Relaxed structures: amorphous SiO2/HfO2 with an oxide layer of 75% Mg and 25% Cs

Each slab has the added oxide between SiO2 below and HfO2 above. Learned potentials melted, quenched and relaxed it. DFT then relaxed only its middle, for up to 12 steps.

A slab (Cs2Hf24Mg6O103Si24), relaxed in r2SCAN:
159
Lattice="10.5 0 0 0 10.5 0 0 0 29" pbc="T T F"
O 9.89 1.242 5.433
O 2.17 0.05 5.474
O 4.675 0.869 5.499
O 7.197 1.579 5.676
O 4.207 8.718 5.835
O 5.341 3.475 5.954
Si 0.76 0.581 6.126
Si 3.661 10.243 6.104
Si 5.706 1.906 6.219
O 4.379 6.017 6.213
O 2.787 3.875 6.316
Si 8.631 1.666 6.426
Si 4.265 4.461 6.668
Si 4.683 7.5 6.826
O 0.191 9.733 6.833
O 8.65 3.185 7.015
O 0.354 4.46 6.984
O 1.183 1.843 7.052
O 6.298 7.531 7.087
Si 1.56 3.396 7.263
O 8.454 5.859 7.39
Si 9.352 4.511 7.619
O 8.646 0.603 7.669
O 3.704 10.429 7.729
O 5.608 1.663 7.836
Si 7.62 7.162 7.974
O 8.622 8.437 7.971
Si 9.533 9.768 7.976
O 3.813 7.754 8.182
O 4.452 4.374 8.292
Si 4.726 0.668 8.759
O 2.054 3.38 8.808
O 9.582 4.357 9.215
O 5.631 9.89 9.331
Si 3.272 4.323 9.445
O 6.827 7.314 9.434
O 10.342 9.899 9.404
O 2.708 5.841 9.572
Si 3.157 7.37 9.572
O 1.764 8.127 9.697
O 3.894 1.315 9.97
Si 5.856 8.451 10.105
Si 0.869 9.204 10.5
O 4.41 7.787 10.578
Si 9.108 4.608 10.727
O 3.567 3.909 10.942
O 2.114 10.177 11.068
O 8.048 3.435 11.229
O 8.625 6.035 11.151
Si 3.34 0.7 11.385
O 6.627 8.909 11.479
O 0.007 4.221 11.627
O 0.062 8.557 11.7
O 7.516 0.933 11.794
Mg 2.01 3.444 11.908
O 4.778 0.232 12.09
Si 6.374 10.322 12.229
Mg 9.191 7.382 12.441
O 2.634 1.687 12.459
Si 7.818 2.418 12.476
Si 10.132 4.295 13.238
Cs 5.765 5.508 13.266
O 9.19 2.93 13.478
O 6.689 2.578 13.568
O 1.185 3.918 13.746
O 9.588 5.686 13.775
O 6.504 10.131 13.841
O 8.556 8.425 13.985
Cs 0.74 9.57 14.262
Mg 2.72 1.439 14.409
Mg 5.48 1.311 14.527
O 8.771 0.541 14.748
Si 7.882 9.674 14.729
O 4.104 2.715 14.794
O 3.85 0.031 15.027
Si 1.322 3.624 15.392
O 1.293 2.043 15.6
Hf 8.326 2.381 15.641
O 7.741 4.264 15.732
Mg 9.017 5.796 15.799
O 2.602 4.376 16.036
O 0.112 4.476 15.994
O 6.551 1.629 16.126
Si 4.069 3.63 16.109
O 4.811 8.21 16.061
O 5.184 4.733 16.163
O 7.363 9.377 16.221
Si 3.886 9.488 16.249
O 2.396 9.151 16.819
O 7.546 6.73 16.862
O 9.292 2.308 17.396
O 4.158 2.739 17.507
Hf 6.673 5.006 17.479
O 10.197 6.955 17.484
Hf 6.349 8.217 17.47
O 4.669 10.22 17.586
O 8.991 4.853 17.868
Hf 0.638 5.067 17.931
O 10.401 10.053 17.864
Hf 5.928 1.423 17.994
Mg 0.583 1.48 18.029
O 5.347 6.508 18.112
Hf 0.992 8.367 18.112
O 2.122 6.379 18.195
O 6.865 3.131 18.433
O 1.5 3.37 18.463
O 7.303 0.435 18.861
O 7.746 8.347 19.015
O 2.259 1.032 19.09
Hf 8.72 3.3 19.211
Hf 8.768 6.599 19.244
Hf 3.232 2.913 19.35
Hf 3.779 6.708 19.311
Hf 8.982 10.058 19.314
Hf 3.559 10.075 19.405
O 2.378 8.491 19.546
O 7.374 5.254 19.583
O 4.13 4.758 19.711
O 4.747 1.413 19.771
O 9.859 1.476 19.783
O 10.248 4.962 19.828
O 10.175 8.304 19.81
O 4.91 8.458 19.771
O 3.648 3.138 21.442
O 8.899 3.131 21.439
O 3.641 6.647 21.447
O 8.893 6.641 21.439
O 3.639 10.145 21.444
O 8.89 10.142 21.437
O 0.927 3.139 21.631
O 6.176 3.14 21.631
O 0.919 6.641 21.638
O 6.168 6.642 21.64
O 0.917 10.142 21.637
O 6.167 10.141 21.639
Hf 5.055 1.392 21.926
Hf 10.305 1.391 21.923
Hf 5.059 4.889 21.927
Hf 10.31 4.887 21.922
Hf 5.053 8.393 21.932
Hf 10.304 8.392 21.924
Hf 2.392 3.139 23.025
Hf 7.644 3.136 23.022
Hf 2.39 6.641 23.028
Hf 7.643 6.639 23.024
Hf 2.388 10.143 23.028
Hf 7.64 10.14 23.024
O 3.683 1.392 23.4
O 8.933 1.386 23.397
O 3.687 4.89 23.396
O 8.938 4.886 23.39
O 3.682 8.397 23.404
O 8.934 8.391 23.394
O 1.241 1.395 23.453
O 6.493 1.393 23.452
O 1.247 4.889 23.451
O 6.499 4.888 23.452
O 1.241 8.392 23.451
O 6.494 8.391 23.454

A slab (Cs2Hf24Mg6O103Si24), relaxed in r2SCAN:
159
Lattice="10.5 0 0 0 10.5 0 0 0 29" pbc="T T F"
O 2.688 8.373 5.345
O 8.114 7.74 5.442
O 5.634 8.903 5.385
O 8.917 5.226 5.677
O 0.233 7.231 5.666
O 9.83 2.774 5.889
O 2.514 5.866 6.015
Si 4.132 8.754 6.047
O 7.098 3.295 6.093
Si 9.237 6.753 6.105
O 1.936 1.716 6.165
Si 1.753 7.309 6.192
Si 7.04 8.724 6.189
O 4.945 4.82 6.335
O 4.581 2.198 6.354
Si 8.638 3.799 6.39
O 7.721 10.191 6.408
Si 0.407 1.832 6.717
O 3.812 10.216 6.655
O 10.269 0.332 6.761
Si 5.612 3.394 6.759
Si 3.354 1.25 6.866
Si 3.883 5.871 6.91
O 4.424 7.41 6.935
Si 8.854 0.055 7.521
O 9.16 6.843 7.728
O 6.888 8.104 7.71
O 1.863 7.658 7.812
O 8.757 3.938 8.017
O 0.353 2.418 8.255
O 3.043 1.366 8.434
O 8.46 1.379 8.37
O 5.71 3.415 8.363
O 3.432 5.638 8.465
Si 8.254 7.881 8.582
O 9.001 9.326 8.565
Si 9.342 2.672 8.848
Si 2.546 6.866 9.09
Si 6.362 3.271 9.829
Si 3.585 1.662 9.963
O 7.862 7.274 9.996
O 3.183 8.072 9.993
O 7.737 2.625 10.123
O 1.435 6.151 10.084
O 6.681 4.873 10.342
O 4.953 2.489 10.421
O 10.084 2.822 10.364
O 3.687 0.154 10.602
O 2.375 2.498 10.624
Si 7.855 5.9 10.858
Si 2.902 9.31 11.017
O 9.44 5.575 11.078
Si 0.897 2.767 11.238
O 1.325 9.715 11.345
Si 0.548 5.726 11.43
Cs 4.191 5.269 11.791
O 1.062 4.235 11.934
O 7.183 6.381 12.268
O 0.744 1.622 12.408
O 3.528 8.782 12.431
Si 0.728 0.038 12.635
O 0.951 6.64 12.676
O 7.345 9 13.008
O 9.72 10.156 13.168
O 7.559 1.297 13.475
Si 7.423 7.373 13.493
Si 8.19 10.278 13.705
Si 3.089 9.194 13.937
O 1.721 10.107 13.878
O 5.893 3.442 13.975
Mg 1.883 6.157 14.257
Si 7.172 2.548 14.437
O 8.63 6.972 14.455
O 6.105 7.265 14.518
O 4.273 10.065 14.616
O 8.439 3.512 14.785
O 2.841 7.849 14.813
Mg 6.024 9.231 14.774
O 3.574 5.205 14.962
O 7.819 9.978 15.24
Hf 4.791 3.859 15.578
O 0.483 2.418 15.814
Mg 4.42 6.973 15.755
O 3.663 2.133 15.906
O 0.847 5.376 15.883
Cs 10.465 8.757 15.857
O 6.567 2.106 15.962
Mg 7.508 6.49 15.961
Hf 9.767 3.992 16.125
Mg 4.206 0.173 16.464
O 5.971 5.181 16.595
O 5.302 8.674 16.61
Hf 1.998 2.249 16.942
O 8.821 5.487 17.23
O 2.394 0.324 17.453
O 7.978 7.734 17.497
Hf 1.744 5.49 17.627
O 3.292 6.761 17.566
O 8.59 3.017 17.7
O 3.168 3.86 17.669
Hf 6.946 1.648 17.854
O 8.072 10.487 17.921
O 5.459 0.371 18.074
O 0.635 3.75 18.12
Mg 7.183 4.62 18.054
Hf 6.537 8.976 18.054
O 0.5 6.534 18.733
O 5.888 3.231 18.762
O 0.339 9.35 18.904
Hf 9.095 6.821 18.955
O 5.732 7.573 19.216
Hf 1.909 10.461 19.31
O 0.294 1.409 19.406
Hf 9.671 3.16 19.416
Hf 4.052 3.395 19.435
Hf 3.906 7.142 19.416
Hf 9.285 10.377 19.473
O 2.971 1.774 19.837
O 8.381 5.057 19.778
O 8.208 1.728 19.897
O 3.202 5.216 19.887
O 8.279 8.64 19.912
O 2.913 8.792 19.896
O 4.239 3.448 21.556
O 9.49 3.441 21.558
O 4.245 6.941 21.556
O 9.494 6.943 21.555
O 4.244 10.439 21.558
O 9.493 10.44 21.557
O 1.72 6.944 21.747
O 6.967 10.441 21.749
O 1.714 3.442 21.753
O 6.964 3.442 21.752
O 6.969 6.943 21.755
O 1.717 10.442 21.753
Hf 2.83 1.692 22.042
Hf 8.081 1.692 22.042
Hf 2.833 5.193 22.04
Hf 8.081 5.192 22.041
Hf 2.836 8.693 22.041
Hf 8.086 8.692 22.043
Hf 0.244 3.441 23.142
Hf 5.494 3.442 23.139
Hf 0.251 6.942 23.137
Hf 5.498 6.942 23.141
Hf 0.248 10.44 23.141
Hf 5.501 10.44 23.14
O 4.204 1.698 23.511
O 9.453 1.693 23.515
O 4.201 5.195 23.516
O 9.454 5.195 23.512
O 4.209 8.691 23.516
O 9.46 8.693 23.515
O 1.394 1.691 23.569
O 6.644 1.69 23.565
O 1.395 5.192 23.563
O 6.643 5.191 23.566
O 1.401 8.69 23.564
O 6.65 8.693 23.567

A slab (Cs2Hf24Mg6O103Si24), relaxed in r2SCAN:
159
Lattice="10.5 0 0 0 10.5 0 0 0 29" pbc="T T F"
O 8.064 9.692 5.416
O 6.904 7.275 5.657
O 8.141 2.042 5.857
O 1.685 6.778 5.927
O 9.667 7.594 5.931
O 1.143 9.414 5.92
O 4.306 6.373 6.053
Si 8.178 8.204 6.121
O 1.596 1.596 6.234
O 2.412 4.269 6.295
Si 8.206 0.493 6.41
Si 0.683 7.931 6.455
O 10.346 3.455 6.609
Si 2.838 5.842 6.58
Si 5.647 7.048 6.709
Si 0.858 0.258 6.802
O 9.749 0.4 6.925
Si 1.409 3.101 6.867
Si 8.802 3.103 6.933
O 8.108 4.556 7.108
O 5.395 8.51 7.438
O 6.993 0.261 7.505
O 7.948 8.412 7.741
O 6.148 6.028 7.857
O 0.767 7.976 8.085
O 2.857 6.079 8.174
Si 6.639 9.309 8.174
O 8.52 2.298 8.33
O 1.36 10.481 8.325
Si 7.375 5.182 8.426
O 1.627 2.932 8.454
Si 0.899 9.18 9.176
O 6.852 3.969 9.359
O 8.448 5.941 9.451
O 9.818 9.493 9.645
Si 7.636 2.594 9.667
Si 3.426 5.703 9.696
O 6.236 9.484 9.705
Si 2.029 3.217 9.942
O 3.402 4.071 9.858
O 4.928 6.184 10.176
O 6.486 1.696 10.341
O 1.626 8.809 10.519
O 8.83 2.632 10.741
O 0.754 3.946 10.665
O 2.214 1.913 10.825
O 2.506 6.123 10.932
Si 8.655 6.106 11.069
Si 9.517 9.037 11.14
O 9.792 7.343 11.334
Si 6.452 9.298 11.286
Si 9.975 3.424 11.504
O 7.972 8.842 11.472
Si 5.557 6.544 11.642
O 7.17 6.242 11.707
Mg 1.29 7.333 11.659
O 4.344 1.239 11.907
Si 5.927 1.557 11.889
O 9.302 4.861 11.92
O 5.467 8.162 11.856
O 10.165 10.073 12.21
O 6.448 0.059 12.271
Si 2.919 1.848 12.292
Mg 2.893 5.19 12.65
O 10.349 2.366 12.695
O 6.339 2.649 12.95
O 4.801 5.842 12.884
O 3.163 3.28 13.038
Si 0.284 0.811 13.142
O 1.918 0.83 13.089
O 1.318 6.355 13.362
Mg 4.933 3.056 14.24
O 10.291 0.453 14.611
Cs 7.7 9.503 14.68
Cs 8.642 3.66 14.828
Mg 5.081 6.162 14.839
Si 1.455 6.434 14.966
O 4.448 1.4 15.072
O 3.104 6.532 15.121
O 3.076 9.462 15.136
O 5.727 4.439 15.503
Mg 0.997 9.764 15.611
O 0.931 5.064 15.692
Si 3.479 0.408 15.818
O 0.79 7.734 15.761
O 5.465 7.883 15.863
O 1.975 0.911 16.294
Hf 3.607 7.97 16.472
O 4.359 10.404 17.192
O 4.52 5.986 17.387
O 7.31 2.653 17.531
Hf 5.895 4.561 17.488
O 10.264 9.868 17.501
O 4.81 2.766 17.629
Hf 1.036 4.666 17.644
O 7.238 6.218 17.583
O 2.223 9.206 17.572
O 7.175 9.909 17.636
O 2.155 6.498 17.682
Mg 6.266 8.012 17.729
O 2.129 2.956 17.751
Hf 0.776 1.339 17.913
O 10.108 3.14 17.873
Hf 5.944 1.092 17.969
Hf 0.68 7.958 18.057
O 10.125 6.01 18.195
O 4.446 8.134 18.678
Hf 8.507 2.731 19.119
Hf 3.358 9.802 19.142
Hf 8.626 9.863 19.07
Hf 3.534 2.875 19.188
Hf 3.528 6.239 19.18
Hf 8.407 6.433 19.177
O 9.735 1.079 19.301
O 4.698 4.557 19.425
O 9.669 8.16 19.36
O 1.985 0.983 19.487
O 4.572 0.999 19.477
O 7.234 1.106 19.626
O 7.612 4.536 19.593
O 2.068 4.676 19.587
O 7.208 8.079 19.605
O 1.998 8.079 19.71
O 3.195 2.827 21.28
O 8.45 2.824 21.289
O 3.199 6.323 21.28
O 8.45 6.317 21.285
O 3.195 9.82 21.28
O 8.444 9.826 21.287
O 0.67 2.827 21.485
O 5.92 2.823 21.474
O 0.671 6.327 21.477
O 5.922 6.323 21.482
O 0.664 9.823 21.472
O 5.918 9.826 21.482
Hf 1.78 1.073 21.76
Hf 7.035 1.075 21.772
Hf 1.785 4.577 21.766
Hf 7.037 4.572 21.768
Hf 1.784 8.077 21.762
Hf 7.033 8.074 21.768
Hf 4.447 2.823 22.864
Hf 9.698 2.824 22.875
Hf 4.447 6.322 22.868
Hf 9.7 6.323 22.87
Hf 4.444 9.823 22.867
Hf 9.698 9.822 22.869
O 3.148 1.073 23.233
O 8.401 1.077 23.248
O 3.149 4.578 23.243
O 8.401 4.573 23.247
O 3.151 8.075 23.237
O 8.403 8.073 23.239
O 0.343 1.069 23.288
O 5.589 1.078 23.293
O 0.345 4.578 23.293
O 5.591 4.569 23.288
O 0.345 8.076 23.29
O 5.592 8.072 23.293

A slab (Cs2Hf24Mg6O103Si24), relaxed in r2SCAN:
159
Lattice="10.5 0 0 0 10.5 0 0 0 29" pbc="T T F"
O 3.106 8.949 5.365
O 0.48 10.253 5.394
O 5.95 8.423 5.516
O 4.925 0.256 5.846
Si 4.584 9.181 6.043
O 8.492 9.428 5.953
O 8.967 1.576 6.095
Si 1.683 9.349 6.088
O 7.892 6.78 6.191
Si 9.61 0.079 6.273
Si 7.364 8.308 6.361
O 0.907 7.991 6.482
O 6.48 2.259 6.609
O 8.209 4.13 6.785
O 10.202 5.732 6.904
Si 5.309 1.259 7.05
Si 8.014 2.541 7.017
Si 8.597 5.654 7.135
O 3.987 2.076 7.418
O 2.145 10.183 7.4
Si 0.682 6.831 7.56
O 4.511 8.769 7.637
O 10.131 0.107 7.83
O 2.105 6.207 7.932
O 7.072 8.589 7.944
O 5.833 0.377 8.313
Si 1.116 0.447 8.393
O 1.533 2.036 8.378
O 8.243 2.182 8.589
Si 3.064 2.583 8.617
Si 5.747 9.278 8.583
O 3.358 4.165 8.684
O 8.265 6.064 8.685
O 0.012 7.313 8.965
Si 2.675 5.5 9.251
O 3.881 6.474 9.796
Si 9.173 6.927 9.78
O 1.189 10.378 9.848
O 3.522 1.861 10.005
O 5.305 8.792 10.041
Si 8.111 1.706 10.145
O 1.655 5.132 10.43
O 8.635 8.347 10.361
O 9.012 0.401 10.539
O 6.615 1.345 10.741
Si 4.18 7.8 10.752
O 2.68 8.471 10.833
O 8.57 2.999 10.995
O 9.435 6.053 11.103
Cs 5.993 4.94 11.228
Si 1.725 9.693 11.174
Si 9.197 9.512 11.348
Si 3.141 1.761 11.591
O 2.069 2.927 11.871
Si 1.963 4.558 11.94
O 0.288 9.22 11.857
O 2.511 0.325 12.001
O 4.737 7.437 12.166
Si 6.078 1.416 12.295
O 4.554 1.951 12.349
Si 8.501 3.004 12.653
O 0.541 4.732 12.719
O 3.19 5.163 12.691
Si 9.676 5.641 12.661
O 8.507 9.406 12.789
O 6.961 2.563 13.026
O 8.494 4.596 13.044
O 6.195 0.032 13.104
O 9.636 2.114 13.234
Mg 3.51 6.889 13.554
O 9.68 6.814 13.743
Mg 0.285 8.451 13.887
Si 7.387 9.79 13.934
Mg 0.566 2.985 14.101
O 2.001 7.834 14.292
O 2.126 1.845 14.518
O 6.947 8.494 14.736
O 8.088 0.372 14.924
O 4.39 6.798 15.332
O 0.073 9.878 15.27
O 10.463 4.356 15.432
Mg 9.323 5.925 15.537
Cs 4.561 3.485 15.651
Si 9.391 0.368 15.879
Hf 1.758 0.591 15.856
O 7.383 5.627 15.891
O 10.283 1.718 16.05
Hf 6.089 7.234 16.062
Mg 2.768 7.757 16.072
O 3.263 9.789 16.229
Hf 0.499 3.505 17.104
O 2.091 4.742 17.203
O 1.979 1.955 17.33
O 8.961 10.421 17.359
O 9.261 6.499 17.505
O 5.675 8.645 17.522
O 5.3 1.163 17.699
Hf 7.626 5.04 17.873
O 5.913 6.208 17.877
O 2.414 7.301 17.977
Hf 4.272 10.043 17.98
O 9.256 3.751 18.129
O 6.507 3.535 18.288
O 2.245 10.181 18.634
Hf 2.511 5.07 19.055
O 3.724 3.326 19.227
Hf 2.231 1.737 19.339
Hf 5.574 2.234 19.334
O 1.089 3.526 19.314
Hf 9.418 7.146 19.349
Hf 8.999 10.246 19.279
Hf 5.768 7.514 19.368
O 7.829 8.585 19.407
O 0.042 8.824 19.419
Hf 2.105 8.355 19.535
O 4.192 8.75 19.624
Mg 9.77 2.925 19.817
O 7.68 5.994 19.809
O 4.047 0.869 19.928
O 0.235 1.05 19.855
O 7.538 1.027 19.889
O 4.077 6.138 19.929
O 0.731 6.225 19.89
O 2.284 2.183 21.532
O 5.785 2.183 21.536
O 9.285 2.184 21.535
O 2.286 7.435 21.541
O 5.785 7.431 21.538
O 9.289 7.435 21.538
O 2.289 4.907 21.731
O 5.788 4.904 21.732
O 9.289 4.908 21.735
O 2.288 10.156 21.734
O 5.789 10.154 21.73
O 9.287 10.156 21.732
Hf 0.537 0.771 22.017
Hf 4.039 0.769 22.016
Hf 7.539 0.77 22.019
Hf 0.538 6.023 22.023
Hf 4.039 6.021 22.021
Hf 7.538 6.02 22.02
Hf 2.288 3.433 23.118
Hf 5.787 3.432 23.122
Hf 9.288 3.432 23.121
Hf 2.287 8.685 23.126
Hf 5.787 8.683 23.122
Hf 9.287 8.684 23.123
O 0.537 2.138 23.488
O 4.037 2.137 23.486
O 7.538 2.136 23.493
O 0.54 4.578 23.545
O 4.037 4.579 23.546
O 7.536 4.578 23.547
O 0.537 7.389 23.497
O 4.039 7.387 23.494
O 7.538 7.388 23.492
O 0.537 9.831 23.545
O 4.039 9.83 23.546
O 7.536 9.829 23.547

A slab (Cs2Hf24Mg6O103Si24), relaxed in r2SCAN:
159
Lattice="10.5 0 0 0 10.5 0 0 0 29" pbc="T T F"
O 5.563 3.87 5.345
O 8.309 4.967 5.359
O 2.836 3.386 5.579
O 0.028 6.51 5.619
O 0.514 9.245 5.734
O 0.252 3.848 5.842
O 1.137 1.319 6.037
Si 7.028 4.199 6.047
Si 9.777 5.136 6.081
O 6.629 0.207 6.239
Si 4.324 3.213 6.221
O 9.182 0.542 6.258
O 4.456 1.588 6.35
O 7.637 2.713 6.255
Si 1.472 2.885 6.316
Si 0.607 7.782 6.449
O 4.326 9.26 6.398
Si 0.201 0.11 6.57
Si 5.103 0.162 6.791
Si 7.81 1.194 6.755
O 2.194 7.564 6.767
O 6.644 5.121 7.342
Si 3.623 8.075 7.338
O 4.365 4.037 7.644
O 4.559 6.758 7.551
O 9.522 5.233 7.668
O 10.154 7.907 7.772
O 1.792 2.909 7.907
Si 5.218 5.362 8.11
O 0.399 10.289 8.191
O 5.194 0.178 8.399
O 7.838 1.337 8.357
O 3.38 8.829 8.763
O 1.678 5.533 9.045
Si 10.381 8.952 9.004
Si 1.685 3.886 9.176
Si 9.396 4.583 9.189
O 8.039 3.71 9.502
Si 4.208 10.061 9.498
O 0.135 3.577 9.622
Si 7.348 2.207 9.68
O 5.444 5.321 9.685
O 9.053 9.457 9.761
O 0.813 8.046 10.041
O 3.373 0.862 10.064
O 5.694 2.361 10.055
O 9.712 5.923 10.082
O 2.953 3.484 10.151
Si 0.824 6.368 10.23
Si 4.087 2.27 10.613
O 5.085 9.632 10.748
O 8.11 1.351 10.836
O 6.357 7.418 10.895
Si 5.628 5.994 11.148
Si 8.764 10.367 11.099
O 1.37 5.875 11.624
Si 6.118 8.816 11.693
O 4.184 6.055 11.852
O 7.558 9.565 11.861
O 10.104 10.382 11.961
Mg 2.818 4.629 12.115
O 3.869 2.466 12.179
O 6.639 5.199 12.154
Mg 1.388 9.985 12.403
Cs 9.425 7.127 12.936
O 5.477 8.64 13.114
Mg 4.052 7.381 13.316
O 2.403 8.489 13.301
Si 6.48 5.053 13.778
Mg 3.122 2.081 13.97
O 5.893 3.543 14.011
O 2.377 4.058 13.991
O 2.12 0.345 14.081
O 5.308 6.078 14.361
O 7.837 5.292 14.569
Si 2.305 9.335 14.71
Cs 6.986 0.012 14.759
Si 1.908 4.753 15.377
O 0.407 5.516 15.41
O 4.4 1.843 15.463
Si 5.44 3.076 15.499
O 0.992 8.755 15.505
O 3.589 9.006 15.696
O 2.778 6.143 15.821
Mg 8.961 5.343 16.088
O 4.514 4.214 16.211
O 6.818 2.808 16.327
Hf 4.943 6.252 16.342
O 6.503 7.625 16.326
O 1.762 3.512 16.47
Hf 0.856 7.16 16.696
Mg 3.457 2.535 17.293
O 9.454 6.888 17.328
O 2.613 0.498 17.606
Hf 3.666 9.309 17.683
O 8.597 9.816 17.684
O 9.005 4.275 17.828
O 6.076 5.258 17.75
O 5.584 10.07 17.815
Hf 7.069 8.597 17.912
O 1.324 5.559 17.983
Hf 7.027 3.437 18.21
O 2.119 8.035 18.174
Hf 0.604 3.586 18.25
O 4.754 7.498 18.256
O 10.418 1.702 18.613
O 5.146 2.46 18.555
O 2.247 2.744 19.041
O 7.539 1.802 19.238
Hf 9.019 0.362 19.302
Hf 9.129 6.046 19.334
O 7.398 7.215 19.342
Hf 1.794 0.845 19.403
Hf 5.654 0.778 19.462
Hf 5.591 6.093 19.51
Hf 1.908 6.514 19.575
O 3.723 10.24 19.82
O 7.187 4.693 19.945
O 3.712 5.386 19.879
O 0.086 7.216 19.856
O 7.177 9.89 19.935
O 0.152 4.594 19.97
O 0.279 10.063 19.959
O 1.968 0.72 21.576
O 5.473 0.717 21.575
O 8.971 0.721 21.576
O 1.977 5.97 21.589
O 5.476 5.969 21.589
O 8.979 5.974 21.595
O 1.972 3.443 21.78
O 5.475 3.442 21.777
O 8.975 3.446 21.784
O 1.977 8.69 21.773
O 5.475 8.688 21.773
O 8.976 8.693 21.781
Hf 0.225 4.561 22.077
Hf 3.724 4.558 22.069
Hf 7.224 4.56 22.074
Hf 0.227 9.808 22.057
Hf 3.726 9.806 22.055
Hf 7.224 9.806 22.059
Hf 1.971 1.968 23.164
Hf 5.473 1.968 23.162
Hf 8.972 1.968 23.165
Hf 1.978 7.223 23.171
Hf 5.475 7.222 23.172
Hf 8.978 7.225 23.177
O 0.22 0.673 23.532
O 3.723 0.675 23.527
O 7.221 0.673 23.532
O 3.728 5.927 23.544
O 7.226 5.927 23.549
O 0.222 3.115 23.598
O 3.723 3.116 23.593
O 7.221 3.115 23.596
O 0.233 5.927 23.552
O 0.23 8.371 23.591
O 3.726 8.372 23.592
O 7.224 8.37 23.593

A slab (Cs2Hf24Mg6O103Si24), relaxed in r2SCAN:
159
Lattice="10.5 0 0 0 10.5 0 0 0 29" pbc="T T F"
O 8.124 0.929 5.393
O 7.974 6.078 5.537
O 9.106 3.44 5.594
O 7.489 8.835 5.61
O 5.513 0.102 5.706
O 0.269 1.223 5.665
Si 9.298 1.867 6.031
Si 7.098 10.354 6.055
O 2.879 0.58 6.205
O 4.642 2.486 6.298
Si 8.251 4.642 6.316
O 5.643 7.14 6.33
Si 7.268 7.373 6.291
O 6.774 4.021 6.515
O 1.047 9.253 6.47
Si 1.318 0.357 6.586
Si 4.408 0.924 6.59
O 4.247 4.987 6.552
O 2.831 7.26 6.649
Si 5.257 3.793 6.984
Si 4.265 6.544 6.973
Si 1.547 7.996 7.376
O 7.22 0.104 7.667
O 9.171 1.807 7.651
O 9.016 5.047 7.705
O 0.276 7.023 7.659
O 8.074 7.434 7.724
O 1.049 0.831 8.123
O 4.71 0.629 8.18
Si 9.333 6.546 8.279
O 5.75 8.758 8.483
O 5.366 3.629 8.597
O 4.401 6.579 8.595
Si 6.03 10.327 8.72
Si 10.263 1.562 8.804
O 2.059 8.61 8.784
O 2.837 3.448 9.157
O 0.229 3.033 9.364
Si 5.135 7.669 9.509
Si 4.325 3.336 9.784
O 9.312 6.564 9.873
O 9.669 0.722 10.032
O 6.412 0.319 10.201
Si 1.575 3.397 10.18
Si 2.522 8.67 10.341
O 4.126 8.502 10.439
O 6.191 6.911 10.451
O 4.462 1.919 10.579
O 4.576 4.468 10.944
O 1.447 4.814 10.951
O 10.002 8.833 11.021
O 2.216 10.109 10.964
O 2.012 7.398 11.23
Si 5.811 1.34 11.331
O 1.771 2.249 11.281
Si 9.432 7.359 11.274
Si 9.595 10.371 11.436
O 6.566 2.826 11.549
Si 1.852 0.801 12.024
Si 1.405 6.084 11.963
Si 6.564 6.927 12.021
Si 5.581 4.026 12.14
O 8.076 7.44 12.114
O 8.227 0.021 12.174
O 10.331 6.408 12.206
Cs 9.298 3.241 12.271
O 0.29 0.447 12.405
O 6.482 5.361 12.582
O 5.576 0.677 12.768
O 5.761 7.98 12.907
O 2.737 0.892 13.319
Mg 6.917 9.755 13.36
O 4.899 3.583 13.499
O 1.909 5.845 13.466
Mg 4.331 1.735 13.999
Mg 4.413 7.651 14.185
Mg 6.117 4.682 14.792
O 9.93 4.137 14.904
O 7.865 9.598 15.066
Hf 0.705 5.639 15.176
O 4.789 6.054 15.184
Cs 1.228 9.712 15.171
O 6.834 2.935 15.372
O 9.87 7.083 15.438
O 4.649 9.059 15.41
O 3.966 2.108 15.968
O 2.205 4.302 16.039
O 7.591 5.443 16.011
O 2.079 6.948 16.054
Hf 8.529 3.426 16.173
O 9.183 1.585 16.412
Hf 3.596 5.978 16.662
Hf 8.316 10.359 16.71
Si 2.994 3.095 16.776
Hf 8.654 6.756 16.922
Mg 5.766 2.2 17.111
Hf 5.351 9.144 17.148
O 6.38 0.355 17.218
O 10.121 5.316 17.446
O 10.066 9.51 17.546
O 4.116 4.147 17.582
O 7.375 8.45 17.642
O 7.346 3.22 17.962
O 4.358 7.246 18.017
O 2.256 2.437 18.063
O 3.664 9.692 18.093
O 7.21 6.197 18.707
Mg 3.001 0.786 18.889
O 4.602 1.919 19.104
O 9.447 7.273 19.128
Hf 0.267 5.674 19.322
O 1.578 7.355 19.254
Hf 0.092 8.97 19.293
Hf 7.227 4.412 19.418
Hf 3.699 3.545 19.517
Hf 3.442 8.29 19.499
Hf 7.371 8.003 19.678
O 1.911 4.593 19.919
O 5.495 8.762 19.889
O 1.937 9.864 19.917
O 5.316 4.595 20.019
O 9.116 4.641 20.014
O 8.761 9.541 19.993
O 0.163 0.89 21.592
O 3.662 0.897 21.589
O 7.163 0.897 21.591
O 0.166 6.14 21.596
O 3.663 6.148 21.593
O 7.162 6.149 21.596
O 0.165 3.614 21.786
O 3.664 3.622 21.789
O 7.167 3.623 21.784
O 0.163 8.864 21.777
O 3.664 8.87 21.791
O 7.162 8.871 21.789
Hf 1.913 4.735 22.078
Hf 5.415 4.739 22.074
Hf 8.917 4.737 22.078
Hf 1.912 9.984 22.07
Hf 5.413 9.987 22.076
Hf 8.914 9.986 22.071
Hf 0.163 2.146 23.177
Hf 3.662 2.149 23.174
Hf 7.164 2.153 23.173
Hf 0.163 7.401 23.175
Hf 3.663 7.399 23.18
Hf 7.163 7.402 23.18
O 1.912 0.854 23.542
O 5.41 0.859 23.545
O 8.912 0.856 23.544
O 1.916 6.106 23.55
O 5.411 6.108 23.548
O 8.914 6.108 23.549
O 1.911 3.296 23.607
O 5.416 3.299 23.599
O 8.914 3.298 23.604
O 1.908 8.549 23.601
O 5.414 8.55 23.608
O 8.917 8.551 23.6
